Relaxed structures from a DFT study of the Σ7 (111) twist grain boundary in diamond-cubic C

They can include metastable forms and reference structures, such as a clean host or a free molecule. Learned potentials proposed many of the starting structures, and made any amorphous part.

One form of the boundary (C168), relaxed in r2SCAN:
168
Lattice="6.6602 0 0 3.3301 5.7679 0 -1.9024 0.2929 24.937" pbc="T T T"
C 7.606 2.738 0.25
C 7.136 5.221 0.25
C 1.425 0.275 0.262
C 5.702 1.095 0.27
C 3.329 1.923 0.266
C 5.236 3.571 0.25
C 2.866 4.402 0.251
C 1.428 0.278 1.811
C 5.701 1.097 1.824
C 3.329 1.924 1.815
C 7.605 2.736 1.787
C 5.236 3.572 1.793
C 2.868 4.401 1.784
C 7.136 5.22 1.78
C 8.093 4.111 2.241
C 4.269 0.82 2.337
C 1.9 1.651 2.334
C 6.17 2.471 2.328
C 3.818 3.302 2.308
C 5.715 4.944 2.303
C 3.336 5.773 2.338
C 8.099 4.102 3.706
C 3.819 3.307 3.845
C 5.725 4.943 3.833
C 4.255 0.804 3.911
C 1.896 1.664 3.907
C 6.162 2.481 3.896
C 3.337 5.77 3.911
C 2.406 3.078 4.326
C 6.715 3.845 4.313
C 8.543 5.422 4.319
C 2.807 0.52 4.42
C 7.109 1.421 4.424
C 4.697 2.195 4.429
C 4.338 4.673 4.388
C 8.382 4.907 5.719
C 2.414 3.493 5.824
C 7.064 4.032 5.794
C 4.513 4.685 5.949
C 2.651 0.386 6
C 0.458 1.569 5.975
C 4.501 2.224 6.006
C 1.182 0.405 6.519
C 1.171 2.867 6.462
C 3.788 3.521 6.493
C 5.982 4.704 6.468
C 5.744 1.597 6.644
C 5.052 0.183 6.749
C 3.733 1.058 6.674
C 1.367 2.896 8.039
C 3.779 3.67 8.044
C 6.137 4.57 8.049
C 1.008 0.417 8.08
C 5.736 2.012 8.142
C 8.543 5.436 8.15
C 3.385 1.245 8.155
C 2.394 0.147 8.635
C 0.489 1.784 8.623
C 2.832 2.61 8.572
C 5.227 3.426 8.561
C 7.586 4.286 8.558
C 3.336 5.088 8.559
C 4.768 0.987 8.761
C 2.842 2.62 10.139
C 5.232 3.438 10.134
C 7.6 4.27 10.134
C 3.335 5.085 10.133
C 2.384 0.146 10.164
C 4.762 0.979 10.226
C 0.488 1.789 10.16
C 2.373 3.992 10.647
C -0.465 0.693 10.684
C 1.907 1.522 10.672
C 4.277 2.353 10.68
C 6.66 3.166 10.657
C 4.758 4.811 10.658
C 7.132 5.637 10.687
C -0.468 0.694 12.217
C 1.907 1.524 12.212
C 4.28 2.35 12.215
C 6.66 3.167 12.21
C 2.375 3.992 12.205
C 4.757 4.812 12.206
C 7.13 5.636 12.217
C 0.958 0.425 12.72
C 3.331 1.249 12.731
C 5.712 2.069 12.732
C 1.428 2.893 12.727
C 3.808 3.711 12.722
C 6.181 4.537 12.725
C 8.556 5.367 12.72
C 0.956 0.424 14.25
C 3.33 1.25 14.279
C 5.715 2.069 14.29
C 1.428 2.895 14.28
C 3.811 3.708 14.257
C 6.181 4.539 14.265
C 8.553 5.368 14.253
C 3.326 5.082 14.711
C 4.753 0.976 14.804
C 0.488 1.791 14.803
C 2.856 2.623 14.803
C 5.246 3.441 14.798
C 7.6 4.271 14.777
C 5.704 5.915 14.773
C 3.32 5.074 16.176
C 7.599 4.277 16.314
C 5.694 5.914 16.302
C 4.752 0.973 16.378
C 0.502 1.775 16.379
C 2.861 2.635 16.376
C 5.256 3.451 16.365
C -0.455 0.625 16.787
C 2.352 4.049 16.795
C 4.703 4.816 16.782
C 1.951 1.491 16.888
C 4.309 2.391 16.893
C 6.721 3.165 16.898
C 7.08 5.643 16.857
C 3.036 5.878 18.188
C 2.344 4.463 18.293
C 4.354 5.003 18.263
C 4.3 2.539 18.444
C 6.906 5.655 18.418
C 2.106 1.356 18.468
C 6.917 3.194 18.475
C 3.587 3.837 18.931
C 5.437 5.675 18.937
C 3.575 1.376 18.987
C 7.63 4.492 18.962
C 1.024 2.029 19.143
C 5.674 2.568 19.113
C -0.294 1.154 19.218
C 3.75 1.388 20.549
C 3.391 3.866 20.508
C 0.979 4.64 20.513
C 5.281 5.541 20.517
C -0.455 0.639 20.618
C 1.373 2.216 20.624
C 5.682 2.983 20.611
C 4.751 0.291 21.026
C 1.926 3.58 21.041
C 6.192 4.397 21.03
C 3.833 5.257 21.026
C 2.363 1.118 21.104
C 4.269 2.754 21.092
C -0.011 1.958 21.231
C 4.752 0.287 22.599
C 2.373 1.116 22.634
C 4.27 2.758 22.629
C 1.918 3.59 22.609
C 6.188 4.409 22.603
C 3.819 5.241 22.6
C -0.005 1.95 22.696
C 2.852 2.489 23.144
C 4.759 4.137 23.122
C 2.387 4.964 23.113
C 6.66 5.783 23.126
C 0.952 0.841 23.157
C 5.22 1.66 23.153
C 0.483 3.325 23.15
C 0.952 0.839 24.687
C 5.222 1.658 24.686
C 2.852 2.49 24.687
C 0.482 3.323 24.687
C 4.759 4.138 24.671
C 2.386 4.965 24.667
C 6.663 5.786 24.675

One form of the boundary (C154), relaxed in r2SCAN:
154
Lattice="6.6602 0 0 3.3301 5.7679 0 -1.1974 1.506 22.8931" pbc="T T T"
C 5.469 0.405 0.76
C 3.089 1.235 0.785
C 7.378 2.072 0.776
C 4.994 2.886 0.77
C 2.61 3.696 0.769
C 6.901 4.531 0.763
C 4.526 5.361 0.774
C 4.045 0.127 1.275
C 1.661 0.972 1.316
C 5.947 1.798 1.259
C 3.562 2.6 1.301
C 7.841 3.438 1.301
C 5.476 4.268 1.287
C 3.105 5.061 1.255
C 5.936 1.796 2.767
C 5.479 4.272 2.837
C 3.112 5.052 2.758
C 7.392 5.893 2.8
C 1.648 0.977 2.904
C 3.565 2.592 2.868
C 7.835 3.449 2.869
C 0.168 0.663 3.286
C 4.539 1.463 3.302
C 8.382 4.802 3.313
C 2.103 2.379 3.413
C 6.378 3.184 3.375
C 4.084 3.95 3.355
C 5.979 5.664 3.383
C 6.286 0.536 4.699
C 4.875 1.242 4.786
C 8.734 4.993 4.81
C 4.17 3.806 4.919
C 2.039 2.556 4.972
C 6.176 3.246 4.971
C 6.114 5.733 4.95
C 4.92 2.521 5.448
C 7.587 5.759 5.448
C 2.797 3.819 5.469
C 5.438 4.538 5.499
C 2.129 1.179 5.609
C 7.306 2.645 5.633
C 0.552 1.071 5.719
C 4.872 2.315 7.043
C 2.925 3.901 7.036
C 7.707 5.615 7.006
C 0.169 0.665 7.133
C 2.469 1.388 7.108
C 7.283 3.047 7.116
C 5.356 4.685 7.063
C 2.489 5.307 7.515
C 3.915 1.184 7.551
C 2.019 2.791 7.619
C 4.38 3.638 7.581
C 6.793 4.456 7.55
C 6.294 2.005 7.65
C 4.886 6.077 7.661
C 3.923 1.174 9.12
C 2.025 2.806 9.145
C 4.385 3.639 9.13
C 6.786 4.462 9.117
C 2.489 5.293 9.105
C 6.287 1.998 9.158
C 4.88 6.087 9.164
C 5.343 0.892 9.644
C 5.821 3.372 9.647
C 8.206 4.187 9.637
C 3.912 5.006 9.65
C 6.309 5.832 9.648
C 1.066 1.71 9.658
C 3.447 2.536 9.651
C 5.347 0.889 11.188
C 1.065 1.714 11.191
C 3.448 2.535 11.192
C 5.823 3.37 11.188
C 1.544 4.186 11.188
C 3.914 5.007 11.192
C 6.304 5.834 11.19
C 2.489 1.44 11.704
C 4.879 2.267 11.701
C 7.249 3.087 11.705
C 2.97 3.904 11.705
C 5.345 4.738 11.701
C 7.728 5.56 11.702
C 3.445 6.385 11.705
C 2.483 1.442 13.245
C 4.881 2.268 13.243
C 2.972 3.902 13.246
C 5.346 4.737 13.242
C 7.727 5.564 13.235
C 3.45 6.382 13.249
C 0.587 3.087 13.256
C 3.913 1.187 13.729
C 6.768 4.468 13.748
C 2.506 5.276 13.735
C 6.304 1.981 13.788
C 2.006 2.812 13.776
C 4.408 3.634 13.763
C 4.87 6.1 13.773
C 3.907 1.197 15.232
C 2.499 5.269 15.243
C 2 2.818 15.343
C 4.413 3.636 15.312
C 6.774 4.483 15.274
C 4.878 6.09 15.342
C 6.304 1.967 15.378
C 3.437 2.589 15.83
C 1.51 4.227 15.777
C 6.324 5.886 15.785
C 8.623 6.609 15.761
C 1.086 1.659 15.887
C 5.868 3.373 15.857
C 3.921 4.959 15.85
C 8.241 6.203 17.174
C 1.487 4.629 17.26
C 6.664 6.095 17.284
C 1.206 1.515 17.446
C 3.355 2.736 17.394
C 5.996 3.455 17.424
C 3.872 4.753 17.446
C 2.679 1.54 17.943
C 2.617 4.028 17.922
C 6.754 4.718 17.922
C 4.623 3.468 17.974
C 0.059 2.281 18.083
C 3.918 6.032 18.107
C 2.507 6.738 18.194
C 2.814 1.61 19.511
C 4.709 3.324 19.538
C 2.414 4.09 19.518
C 6.69 4.895 19.48
C 0.411 2.472 19.581
C 4.254 5.811 19.591
C 8.625 6.61 19.607
C 0.958 3.825 20.024
C 5.228 4.682 20.026
C 7.145 6.297 19.989
C 1.401 1.381 20.093
C 5.681 2.222 20.135
C 3.314 3.002 20.056
C 2.857 5.478 20.126
C 5.688 2.213 21.638
C 3.317 3.006 21.606
C 0.952 3.836 21.592
C 5.231 4.674 21.592
C 2.846 5.476 21.634
C 7.132 6.302 21.577
C 4.748 7.146 21.618
C 4.267 1.913 22.119
C 1.892 2.743 22.13
C 6.183 3.578 22.124
C 3.799 4.387 22.123
C 1.415 5.201 22.117
C 5.704 6.039 22.108
C 3.324 6.869 22.133

One form of the boundary (C154), relaxed in r2SCAN:
154
Lattice="6.6602 0 0 3.3301 5.7679 0 0.304 2.7463 22.9117" pbc="T T T"
C 5.478 2.333 0.25
C 3.569 0.681 0.254
C 1.192 1.509 0.266
C 3.082 3.168 0.255
C 7.377 3.982 0.257
C 4.992 4.808 0.257
C 9.277 5.63 0.259
C 3.568 0.679 1.786
C 1.192 1.508 1.815
C 5.475 2.334 1.779
C 3.083 3.171 1.793
C 7.376 3.981 1.808
C 4.994 4.807 1.797
C 9.279 5.63 1.814
C 4.034 2.065 2.246
C 2.145 0.4 2.313
C 6.422 1.237 2.323
C 1.666 2.887 2.339
C 5.943 3.706 2.302
C 3.575 4.545 2.334
C 7.853 5.349 2.333
C 4.022 2.067 3.713
C 5.934 3.696 3.832
C 6.411 1.252 3.878
C 1.672 2.883 3.915
C 3.59 4.549 3.912
C 7.851 5.351 3.906
C 5.483 6.167 3.85
C 4.94 1.014 4.317
C 2.647 1.748 4.328
C 4.499 3.389 4.327
C 6.861 2.628 4.383
C 8.85 4.265 4.44
C 6.417 5.032 4.399
C 4.085 5.971 4.429
C 4.566 1.405 5.727
C 3.013 1.554 5.816
C 4.521 3.004 5.824
C 6.713 2.668 5.888
C 2.346 4.224 5.991
C 6.377 4.899 5.984
C 4.246 6.182 6.013
C 3.084 2.945 6.482
C 5.713 3.61 6.477
C 5.703 6.106 6.503
C 7.235 1.744 6.625
C 3.119 5.431 6.645
C 7.762 4.829 6.659
C 8.422 6.245 6.755
C 3.027 2.79 8.049
C 5.455 3.571 8.041
C 7.272 1.891 8.126
C 7.742 4.429 8.147
C 3.441 5.223 8.143
C 5.829 6.077 8.081
C 4.929 1.02 8.173
C 4.46 2.464 8.543
C 2.058 1.665 8.598
C 6.825 3.294 8.616
C 2.523 4.131 8.641
C 4.906 4.943 8.568
C 7.256 5.769 8.697
C 9.67 6.577 8.721
C 4.443 2.473 10.137
C 4.911 4.939 10.144
C 2.062 1.657 10.157
C 6.815 3.295 10.17
C 2.529 4.118 10.173
C 7.264 5.768 10.202
C 9.672 6.59 10.214
C 3.481 1.375 10.682
C 5.855 2.203 10.688
C 1.583 3.024 10.679
C 3.966 3.846 10.664
C 6.326 4.666 10.696
C 8.71 5.492 10.702
C 4.445 6.312 10.683
C 5.849 2.203 12.229
C 1.585 3.023 12.21
C 3.969 3.848 12.216
C 6.328 4.668 12.248
C 8.711 5.49 12.233
C 4.439 6.312 12.224
C 6.813 7.139 12.229
C 0.622 1.924 12.698
C 3.03 2.746 12.71
C 7.765 4.396 12.739
C 3.479 5.219 12.742
C 5.384 3.576 12.768
C 5.851 6.042 12.775
C 8.232 6.857 12.754
C 0.624 1.937 14.19
C 3.038 2.745 14.215
C 5.388 3.572 14.344
C 7.771 4.383 14.271
C 3.469 5.221 14.296
C 8.237 6.849 14.314
C 5.834 6.051 14.368
C 5.365 7.494 14.739
C 4.465 2.437 14.831
C 6.853 3.291 14.769
C 2.552 4.085 14.764
C 3.022 6.623 14.786
C 4.839 4.943 14.871
C 7.267 5.724 14.863
C 1.872 2.269 16.157
C 7.175 3.083 16.266
C 2.532 3.686 16.253
C 3.059 6.77 16.286
C 4.591 2.408 16.409
C 4.581 4.904 16.435
C 7.21 5.569 16.43
C 6.049 2.332 16.899
C 3.917 3.615 16.928
C 7.948 4.291 16.921
C 3.582 5.846 17.024
C 5.774 5.51 17.087
C 7.281 6.96 17.096
C 5.729 7.11 17.184
C 6.209 2.544 18.483
C 3.877 3.482 18.512
C 1.444 4.249 18.471
C 3.433 5.887 18.529
C 5.795 5.125 18.584
C 7.647 6.766 18.583
C 5.354 7.5 18.595
C 2.443 3.163 19.006
C 6.705 3.965 19
C 8.623 5.631 18.996
C 3.883 7.262 19.034
C 4.811 2.347 19.062
C 4.36 4.818 19.079
C 6.272 6.447 19.199
C 2.441 3.166 20.579
C 6.719 3.969 20.577
C 4.351 4.808 20.61
C 8.629 5.627 20.573
C 3.872 7.278 20.588
C 8.149 8.114 20.599
C 6.26 6.449 20.666
C 1.015 2.884 21.098
C 5.3 3.707 21.114
C 2.918 4.534 21.103
C 7.211 5.343 21.119
C 4.82 6.18 21.133
C 9.102 7.006 21.096
C 6.726 7.835 21.126
C 9.102 7.006 22.646
C 1.017 2.884 22.653
C 5.303 3.706 22.654
C 2.917 4.533 22.655
C 7.212 5.346 22.656
C 4.817 6.182 22.662
C 6.726 7.833 22.658
